Relaxed structures: Ia-3 Lu2O3(110) on Ia-3 Gd2O3(110)

1 cell of Lu2O3(110) on 1 of Gd2O3(110), with [1-1-1] along [1-1-1]; the film is strained by +4.7% and +4.7% in the plane and −3.5% along its normal. The learned potential PET-MAD placed the film on the substrate, for up to three pairs of terminations. DFT then relaxed up to 6 Å on each side of the interface, with the rest of the substrate held and the rest of the film rigid, and the same atoms of each slab alone.

The strained slab of Ia-3 Lu2O3(110) alone (40 Lu and 60 O atoms), relaxed in r2SCAN+rVV10:
100
Lattice="9.281 0 0 -3.0936 8.7502 0 0 0 30.24" pbc="T T F"
O 2.238 6.616 7.147
O -0.632 8.672 7.074
Lu 4.349 6.85 7.322
O -0.239 2.675 7.357
O 6.533 6.247 7.402
Lu -1.527 4.374 7.486
Lu 1.466 8.704 7.47
Lu 1.814 1.899 7.626
O 6.935 0.062 7.669
O 4.042 2.054 7.674
Lu -1.396 7.473 8.687
Lu 7.992 1.442 8.946
O 6.669 3.306 8.86
O -0.495 5.349 8.973
O 4.039 5.636 8.955
Lu 1.76 5.723 9.046
O 0.892 0.792 9.199
O 2.135 3.521 9.158
Lu 4.39 3.404 9.258
O 0.829 7.838 9.267
O 7.121 0 10.503
Lu 7.469 4.533 10.635
O 6.877 6.749 10.572
O 3.838 1.846 10.749
Lu 1.546 2.202 10.829
Lu 4.652 6.586 10.847
O -0.725 2.534 10.884
Lu 1.812 8.616 11.038
O 5.315 4.386 11.118
O 2.423 6.399 11.055
Lu 7.962 0.945 12.349
O 2.236 3.61 12.379
O -0.819 5.252 12.388
O 1.039 0.859 12.509
Lu 4.432 2.98 12.559
Lu -1.72 7.404 12.559
O 0.472 7.823 12.607
O 5.76 1.116 12.735
O 5.229 7.535 12.729
Lu 1.339 5.631 12.768
O 5.484 4.277 13.996
O 8.324 2.229 14.076
Lu 1.356 2.385 14.091
O 2.65 6.72 14.207
Lu 4.657 0.01 14.306
Lu -1.533 4.386 14.304
O 3.563 2.057 14.404
Lu 4.859 6.386 14.519
O -2.108 6.542 14.534
O 0.731 4.495 14.613
Lu 4.878 3.143 15.843
O 0.981 1.236 15.883
O 0.456 7.655 15.876
O 5.745 0.948 16.005
Lu 7.936 1.369 16.053
Lu 1.779 5.792 16.053
O 5.175 7.913 16.099
O 7.035 3.522 16.223
O 3.981 5.161 16.23
Lu -1.749 7.825 16.262
O 0.908 4.369 17.49
Lu 4.41 0.142 17.585
O 3.788 2.374 17.57
O 6.943 6.226 17.7
Lu 1.562 2.197 17.8
Lu 4.651 6.575 17.799
O 2.362 6.921 17.899
O -0.663 2.022 18.029
Lu -1.289 4.254 18.015
O 2.212 0.028 18.11
O 5.394 0.879 19.385
Lu 1.766 5.305 19.355
O 5.334 8.015 19.371
Lu 4.468 3.031 19.538
O 4.145 5.235 19.519
O 6.665 3.443 19.594
Lu -1.728 7.344 19.556
Lu 7.518 1.3 19.74
O -0.441 5.497 19.717
O 2.122 3.119 19.761
O 2.179 6.655 21.015
O -0.604 8.633 21.013
Lu 4.504 6.79 21.129
O -0.454 2.413 21.245
Lu 4.713 0.043 21.404
O 6.682 6.466 21.415
O 4.111 2.218 21.548
Lu 7.7 4.468 21.468
O 6.983 0.164 21.718
Lu 1.775 2.06 21.683
O -0.333 5.509 22.8
Lu -1.127 7.592 22.788
Lu 8.034 1.488 22.922
O 4.091 5.643 22.876
Lu 1.762 5.811 22.93
O 6.611 3.173 22.986
O 0.709 0.633 23.146
O 2.253 3.611 23.066
Lu 4.429 3.624 23.079
O 0.987 7.881 23.247

The interface (40 Gd, 40 Lu and 120 O atoms), relaxed in r2SCAN+rVV10:
200
Lattice="9.281 0 0 -3.0936 8.7502 0 0 0 48" pbc="T T F"
O 5.227 0.868 6.582
O 5.501 8.121 6.621
Gd 1.771 5.185 6.653
O 3.972 5.198 6.7
Gd 4.447 2.975 6.848
O -0.416 5.6 6.812
O 2.098 3.131 6.925
Gd -1.784 7.336 6.852
Gd 7.387 1.198 7.004
O 6.569 3.303 6.987
Gd 4.451 6.703 8.2
O -0.764 8.646 8.18
O 2.084 6.516 8.322
Gd -1.507 4.33 8.437
O -0.491 2.303 8.473
Gd 1.518 8.736 8.502
O 6.686 6.398 8.608
O 6.862 0.111 8.847
Gd 1.705 2.024 8.781
O 4.056 2.179 8.848
O 6.68 3.291 10.245
O 4.108 5.671 10.222
Gd -1.333 7.495 10.204
O -0.475 5.331 10.333
Gd 7.919 1.392 10.41
Gd 1.743 5.739 10.419
O 2.074 3.516 10.481
O 0.865 0.794 10.582
Gd 4.456 3.443 10.641
O 0.834 7.917 10.566
O 3.95 8.743 11.93
Gd 7.54 4.512 12.012
O -2.355 6.801 12.025
O 3.833 1.873 12.155
Gd 1.547 2.188 12.25
Gd 4.641 6.563 12.25
O -0.739 2.502 12.344
O 2.355 6.324 12.475
Gd 1.741 8.613 12.487
O 5.331 4.383 12.569
Gd 7.928 0.957 13.907
O 2.238 3.554 13.978
O -0.856 5.189 13.991
O 1.01 0.875 14.072
Gd 4.447 3.007 14.144
Gd -1.741 7.382 14.144
O 0.489 7.807 14.216
O 5.699 1.107 14.31
O 5.177 7.485 14.297
Gd 1.353 5.606 14.382
O 5.448 4.3 15.719
O 8.271 2.14 15.814
Gd 1.353 2.325 15.801
O 2.605 6.7 15.944
Gd 4.641 0 16.039
Gd -1.547 4.375 16.039
O 3.582 2.05 16.133
Gd 4.835 6.426 16.276
O -2.083 6.61 16.264
O 0.739 4.45 16.358
Gd 4.835 3.144 17.696
O 1.01 1.265 17.78
O 0.489 7.643 17.767
O 5.699 0.943 17.861
Gd 7.928 1.368 17.933
Gd 1.741 5.743 17.933
O 5.177 7.875 18.005
O 7.043 3.562 18.086
O 3.95 5.196 18.099
Gd -1.741 7.794 18.171
O 0.865 4.37 19.507
Gd 4.443 0.138 19.588
O 3.835 2.424 19.599
O 6.926 6.248 19.73
Gd 1.549 2.19 19.817
Gd 4.641 6.563 19.825
O 2.355 6.879 19.923
O 8.548 1.956 20.046
O 2.235 0.011 20.148
Gd -1.345 4.239 20.055
Gd 1.746 5.333 21.488
O 5.334 7.937 21.543
O 5.32 0.813 21.572
Gd 4.446 3.01 21.72
O 4.105 5.257 21.652
Gd -1.74 7.379 21.718
O 6.676 3.432 21.773
O 2.083 3.105 21.861
O -0.488 5.478 21.873
Gd 7.53 1.235 21.95
O -0.726 8.631 23.317
O 2.078 6.5 23.417
Gd 4.45 6.718 23.376
O -0.503 2.317 23.54
Gd 4.646 0 23.631
Gd 7.731 4.378 23.591
O 6.697 6.455 23.726
Gd 1.743 2.026 23.823
O 4.094 2.248 23.841
O 6.943 0.114 23.919
Lu -1.335 7.494 25.199
O 6.617 3.229 25.27
O 4.043 5.575 25.27
Lu 7.943 1.388 25.404
O -0.465 5.325 25.395
Lu 1.728 5.72 25.434
O 2.08 3.531 25.516
O 0.843 0.754 25.598
Lu 4.41 3.431 25.645
O 0.817 7.848 25.615
O 3.985 8.711 26.842
Lu 7.476 4.49 26.946
O 6.856 6.717 26.922
O 3.817 1.822 27.068
Lu 1.532 2.162 27.17
Lu 4.632 6.539 27.169
O -0.739 2.501 27.252
O 2.409 6.37 27.411
Lu 1.786 8.585 27.394
O 5.273 4.376 27.48
Lu 7.953 0.911 28.694
O 2.207 3.559 28.744
O -0.862 5.222 28.743
O 0.998 0.83 28.865
Lu 4.402 2.941 28.914
Lu -1.748 7.361 28.909
O 0.46 7.773 28.967
O 5.725 1.074 29.083
Lu 1.307 5.598 29.126
O 5.221 7.491 29.078
O 5.46 4.242 30.349
O 8.3 2.194 30.429
Lu 1.331 2.349 30.444
O 2.626 6.684 30.561
Lu 7.723 4.35 30.658
Lu 1.539 8.725 30.66
O 3.539 2.021 30.758
Lu 4.835 6.35 30.872
O -2.133 6.506 30.888
O 0.707 4.459 30.967
O 0.957 1.201 32.236
Lu 4.853 3.107 32.196
O 0.431 7.619 32.229
O 5.72 0.912 32.358
Lu 7.911 1.333 32.407
Lu 1.755 5.756 32.407
O 5.151 7.878 32.453
O 7.011 3.486 32.577
O 3.956 5.126 32.583
Lu -1.774 7.79 32.615
O 0.883 4.333 33.843
Lu 4.386 0.107 33.939
O 3.763 2.338 33.924
O 6.918 6.191 34.053
Lu 1.537 2.161 34.154
Lu 4.627 6.539 34.153
O 2.338 6.885 34.253
O -0.687 1.987 34.383
Lu -1.313 4.219 34.368
O -0.906 8.742 34.463
O 5.344 0.841 35.731
Lu 1.75 5.285 35.691
O 5.305 7.949 35.722
Lu 4.444 2.993 35.901
O 6.635 3.412 35.949
O 4.108 5.199 35.852
Lu -1.78 7.319 35.901
Lu 7.502 1.22 36.11
O 2.111 3.125 36.071
O -0.452 5.455 36.077
O -0.749 8.622 37.34
O 2.104 6.552 37.424
Lu 4.409 6.726 37.451
O -0.468 2.31 37.581
Lu 1.543 8.727 37.636
Lu 7.728 4.336 37.66
O 6.625 6.377 37.736
Lu 1.757 1.949 37.843
O 4.062 2.137 37.911
O 6.894 0.107 37.989
O 4.017 5.532 39.231
Lu -1.372 7.421 39.247
O 6.612 3.238 39.299
O -0.496 5.315 39.335
O 2.09 3.454 39.533
Lu 1.696 5.699 39.463
O 0.839 7.841 39.544
O 0.873 0.769 39.634
Lu 7.95 1.406 39.577
Lu 4.404 3.305 39.842
Lu 7.358 4.484 40.905
O 6.78 6.646 40.863
O 3.92 8.698 40.858
Lu 1.521 2.148 41.036
Lu 4.598 6.435 41.054
O 3.687 1.622 41.152
O -0.511 2.801 41.19
Lu 1.88 8.528 41.196
O 2.357 6.439 41.381
O 5.285 4.427 41.465

The strained slab of Ia-3 Lu2O3(110) alone (40 Lu and 60 O atoms), relaxed in r2SCAN+rVV10:
100
Lattice="9.281 0 0 -3.0936 8.7502 0 0 0 30.24" pbc="T T F"
O 3.971 5.691 7.068
O 6.534 3.027 7.187
Lu -1.158 7.52 7.238
O -0.452 5.474 7.262
O 0.788 0.678 7.353
Lu 7.997 1.472 7.384
Lu 1.791 5.733 7.386
O 0.849 7.855 7.433
Lu 4.416 3.609 7.523
O 2.193 3.674 7.511
O 7.105 0.031 8.567
Lu 7.518 4.51 8.623
O 6.887 6.743 8.736
Lu 1.632 2.156 8.838
O 3.85 1.858 8.865
Lu 4.64 6.602 8.892
O -0.683 2.515 9.038
Lu 1.798 8.657 9.155
O 5.227 4.462 9.257
O 2.446 6.429 9.268
Lu 7.993 0.914 10.529
O 2.22 3.557 10.548
O -0.869 5.203 10.51
O 1.003 0.832 10.661
Lu 4.391 2.963 10.714
Lu -1.738 7.373 10.727
O 0.454 7.8 10.739
O 5.751 1.086 10.879
Lu 1.307 5.59 10.917
O 5.216 7.522 10.866
O 5.465 4.247 12.131
O 8.305 2.199 12.211
Lu 1.337 2.355 12.226
O 2.631 6.69 12.342
Lu 7.728 4.356 12.44
Lu 1.544 8.731 12.442
O 3.544 2.027 12.54
O 0.712 4.465 12.749
Lu 4.84 6.356 12.654
O -2.127 6.512 12.67
O 0.962 1.207 14.018
Lu 4.859 3.113 13.978
O 0.437 7.625 14.011
O 5.726 0.918 14.14
Lu 7.917 1.339 14.189
Lu 1.76 5.762 14.188
O 5.156 7.884 14.235
O 7.016 3.492 14.359
O 3.962 5.131 14.365
Lu -1.769 7.795 14.397
O 0.889 4.339 15.625
Lu 4.391 0.112 15.72
O 3.768 2.344 15.706
O 6.924 6.197 15.835
Lu 1.543 2.167 15.935
Lu 4.632 6.545 15.935
O 2.343 6.891 16.034
O -0.682 1.992 16.164
Lu -1.308 4.224 16.15
O -0.9 8.748 16.245
O 5.349 0.847 17.512
Lu 1.755 5.29 17.473
O 5.31 7.955 17.504
O 4.113 5.204 17.634
Lu 4.449 2.999 17.683
O 6.64 3.418 17.731
Lu -1.774 7.325 17.683
Lu 7.507 1.226 17.892
O 2.117 3.13 17.853
O -0.446 5.461 17.859
O -0.743 8.628 19.122
O 2.109 6.558 19.206
Lu 4.414 6.732 19.233
O -0.463 2.316 19.363
Lu 7.733 4.342 19.442
Lu 1.548 8.733 19.417
O 6.63 6.383 19.518
Lu 1.763 1.955 19.624
O 4.068 2.143 19.693
O 6.899 0.113 19.77
O 4.022 5.538 21.013
Lu -1.367 7.426 21.029
O 6.617 3.244 21.081
O -0.491 5.321 21.117
Lu 1.701 5.705 21.245
O 2.095 3.46 21.315
O 0.845 7.847 21.326
O 0.878 0.775 21.416
Lu 7.955 1.412 21.359
Lu 4.41 3.311 21.624
O 6.785 6.652 22.645
O 3.925 8.704 22.64
Lu 7.363 4.49 22.687
Lu 1.526 2.154 22.818
Lu 4.603 6.441 22.836
O 3.692 1.628 22.934
O -0.506 2.807 22.972
Lu 1.885 8.534 22.978
O 5.29 4.433 23.247
O 2.362 6.445 23.163

The interface (40 Gd, 40 Lu and 120 O atoms), relaxed in r2SCAN+rVV10:
200
Lattice="9.281 0 0 -3.0936 8.7502 0 0 0 48" pbc="T T F"
O 5.227 0.868 6.65
Gd 1.771 5.185 6.722
O 5.501 8.121 6.69
O 3.972 5.198 6.769
Gd 4.447 2.975 6.917
O -0.416 5.6 6.881
Gd -1.784 7.336 6.921
O 2.098 3.131 6.994
Gd 7.387 1.198 7.073
O 6.569 3.303 7.056
O -0.764 8.646 8.249
Gd 4.451 6.703 8.269
O 2.084 6.516 8.391
O -0.491 2.303 8.542
Gd -1.507 4.33 8.506
Gd 1.518 8.736 8.57
O 6.686 6.398 8.677
O 6.862 0.111 8.915
Gd 1.705 2.024 8.85
O 4.056 2.179 8.917
O 6.68 3.291 10.314
O 4.108 5.671 10.291
Gd -1.333 7.495 10.273
O -0.475 5.331 10.402
Gd 7.919 1.392 10.479
Gd 1.743 5.739 10.488
O 2.074 3.516 10.55
O 0.834 7.917 10.635
O 0.865 0.794 10.651
Gd 4.456 3.443 10.71
O 3.95 8.743 11.999
Gd 7.54 4.512 12.081
O -2.355 6.801 12.094
O 3.833 1.873 12.224
Gd 1.547 2.188 12.319
Gd 4.641 6.563 12.319
O -0.739 2.502 12.413
O 2.355 6.324 12.544
O 5.331 4.383 12.638
Gd 1.741 8.613 12.556
Gd 7.928 0.957 13.976
O 2.238 3.554 14.047
O 1.01 0.875 14.141
O -0.856 5.189 14.06
Gd 4.447 3.007 14.213
Gd -1.741 7.382 14.213
O 0.489 7.807 14.285
O 5.699 1.107 14.379
O 5.177 7.485 14.366
Gd 1.353 5.606 14.451
O 5.448 4.3 15.788
O 8.271 2.14 15.883
Gd 1.353 2.325 15.87
O 2.605 6.7 16.013
Gd 4.641 0 16.108
Gd -1.547 4.375 16.108
O 3.582 2.05 16.202
Gd 4.835 6.426 16.345
O -2.083 6.61 16.332
O 0.739 4.45 16.427
O 1.01 1.265 17.849
Gd 4.835 3.144 17.764
O 0.489 7.643 17.836
O 5.699 0.943 17.93
Gd 7.928 1.368 18.002
Gd 1.741 5.743 18.002
O 5.177 7.875 18.074
O 7.043 3.562 18.155
O 3.95 5.196 18.168
Gd -1.741 7.794 18.24
O 3.811 2.406 19.639
O 0.867 4.374 19.571
Gd 4.439 0.133 19.664
O 6.936 6.255 19.807
Gd 1.534 2.194 19.888
Gd 4.651 6.573 19.896
O 2.357 6.884 19.986
O 8.543 1.946 20.102
Gd -1.349 4.24 20.116
O 2.233 0.016 20.27
Gd 1.731 5.342 21.548
O 5.365 7.9 21.618
O 5.319 0.797 21.663
Gd 4.435 3.026 21.725
O 4.067 5.259 21.695
O 6.667 3.433 21.813
Gd -1.72 7.362 21.834
O 2.014 3.111 21.936
O -0.483 5.49 21.91
Gd 7.549 1.204 22.004
O -0.533 2.292 23.548
Gd 4.455 6.62 23.458
Gd -1.501 4.35 23.623
O 2.026 6.449 23.592
O -0.656 8.481 23.602
Gd 4.726 0.077 23.743
O 3.998 2.259 23.715
Gd 1.66 1.865 23.847
O 6.659 6.385 23.804
O 3.906 8.728 23.908
O 6.71 3.266 25.244
Lu 1.793 5.23 25.347
O 4.057 5.28 25.293
Lu -1.563 7.474 25.397
O 0.457 0.587 25.516
O -0.418 5.337 25.47
Lu 7.604 1.212 25.559
Lu 4.607 3.104 25.585
O 2.156 3.098 25.659
O 5.207 0.994 25.789
Lu 7.518 4.377 27.002
O -0.396 8.56 26.994
O 2.162 6.304 27.064
O 6.713 6.524 27.129
Lu 1.308 1.687 27.201
Lu 4.503 6.176 27.237
O 8.432 2.357 27.343
O 4.138 8.374 27.261
O 5.356 4.044 27.456
Lu 1.832 8.471 27.459
O 2.227 3.156 28.62
O -0.648 5.152 28.723
Lu -1.256 7.37 28.716
Lu 7.754 0.958 28.932
O 5.486 1.309 28.893
O 0.769 0.619 29.041
Lu 1.573 5.328 28.98
Lu 4.418 3.294 29.207
O 3.786 5.522 29.208
O 0.93 7.495 29.279
Lu 1.365 2.216 30.497
O -2.229 6.66 30.536
O 3.997 8.302 30.527
Lu 4.895 0.182 30.707
O 8.288 2.302 30.657
Lu -1.329 4.508 30.707
O 5.761 4.088 30.755
O 3.567 2.045 30.883
O 1.004 4.376 30.877
Lu 4.894 6.281 30.916
O 0.749 7.634 32.144
Lu 7.971 0.776 32.239
O 1.002 0.932 32.224
O 3.583 5.191 32.355
Lu 4.67 3.151 32.454
Lu -1.515 7.526 32.452
O 5.764 1.104 32.552
O -0.94 5.37 32.682
Lu 1.373 5.526 32.667
O 5.502 7.417 32.761
Lu 4.449 0.019 33.991
O 8.346 1.925 34.031
O 5.777 4.257 34.023
Lu 1.391 1.793 34.201
O 3.582 2.213 34.153
O 1.058 3.998 34.247
Lu 4.454 6.119 34.201
Lu -1.299 4.086 34.41
O 2.252 6.75 34.377
O -0.802 8.389 34.371
O 5.325 7.543 35.638
O 5.539 0.788 35.718
Lu 4.916 3.019 35.733
O -0.71 5.685 35.848
Lu 7.765 0.965 35.948
Lu 1.581 5.337 35.947
O 3.871 4.991 36.047
O 0.708 1.139 36.177
Lu -1.759 7.657 36.163
O 7.114 3.134 36.257
O 3.933 2.282 37.533
O 0.899 3.897 37.519
Lu 4.467 6.606 37.503
Lu 4.859 0.13 37.686
Lu -1.32 4.568 37.704
O 2.088 6.677 37.667
O -0.432 8.469 37.742
O 7.205 0.042 37.909
Lu 1.808 1.862 37.888
O 6.674 6.415 37.864
O 6.837 3.279 39.161
O 4.054 5.257 39.163
Lu 1.728 5.122 39.277
O 0.5 0.749 39.394
Lu 4.614 3.119 39.552
O -0.449 5.446 39.563
Lu -1.467 7.443 39.616
O 5.215 0.944 39.696
Lu 7.552 1.102 39.831
O 2.344 2.998 39.866
Lu 7.36 4.319 40.936
O 6.566 6.402 40.948
O 2.142 6.269 41.023
Lu 1.293 1.674 41.07
Lu 4.471 6.1 41.078
O -0.378 8.738 41.134
Lu 1.804 8.288 41.227
O 3.98 8.301 41.214
O -0.663 2.529 41.294
O 5.246 4.031 41.395
